Relaxed surfaces of ZrTaGa4 (C2/m)

Miller indices refer to the conventional cell with roughly a = 7.8 Å, b = 8.0 Å, c = 6.8 Å, beta = 107.0°. A slab's termination, or an adsorbate's site, needn't be the most stable one. Unless it was free, the lattice is the bulk crystal's, which may come from another functional.

A (11-1) slab (16 Ga, 4 Ta and 4 Zr atoms), relaxed in RPBE:
24
Lattice="5.6746 0 0 -1.5087 7.7952 0 0 0 22.407" pbc="T T F"
Ga 0.074 6.887 7.332
Ga 2.812 6.922 7.332
Ga 2.845 1.859 7.351
Ga 4.321 4.179 7.486
Zr 0.055 1.591 7.813
Ta 1.521 4.461 7.911
Zr 4.222 6.077 9.854
Ga 1.536 0.714 9.96
Ga 4.266 0.758 10.029
Ga -0.084 3.454 9.991
Ta 2.78 3.198 10.108
Ga 1.351 5.915 10.127
Ga 2.703 4.972 12.28
Ta 1.274 7.689 12.299
Ga 1.297 2.334 12.378
Ga 4.028 2.378 12.447
Ga 4.138 7.434 12.416
Zr -0.167 4.81 12.553
Ta 2.533 6.427 14.496
Zr -0.166 1.501 14.594
Ga -0.266 6.709 14.921
Ga 2.719 1.233 15.056
Ga 1.242 3.965 15.075
Ga 3.98 4 15.075

A (11-1) slab with CO added as an adsorbate (1 C, 16 Ga, 1 O, 4 Ta and 4 Zr atoms), relaxed in RPBE with the first 12 atoms held:
26
Lattice="5.6746 0 0 -1.5087 7.7952 0 0 0 22.407" pbc="T T F"
Ga 2.845 1.859 6.101
Ga 0.074 6.887 6.082
Ga 2.812 6.922 6.082
Ga 4.321 4.179 6.236
Zr 0.055 1.591 6.563
Ta 1.521 4.461 6.661
Zr 4.222 6.077 8.604
Ga 1.536 0.714 8.71
Ga -0.084 3.454 8.741
Ga 4.266 0.758 8.779
Ta 2.78 3.198 8.858
Ga 1.351 5.915 8.877
Ga 2.715 4.997 11.025
Ta 1.313 7.697 10.983
Ga 1.311 2.315 11.174
Ga 4.057 2.385 11.202
Ga 4.172 7.46 11.19
Zr -0.145 4.807 11.305
Ta 2.632 6.458 13.367
Zr -0.257 1.524 13.508
Ga -0.154 6.706 13.547
Ga 2.582 1.352 13.646
Ga 1.187 4.018 13.942
Ga 3.953 4.013 13.89
C 3.125 7.581 15.008
O 5.035 0.636 15.784
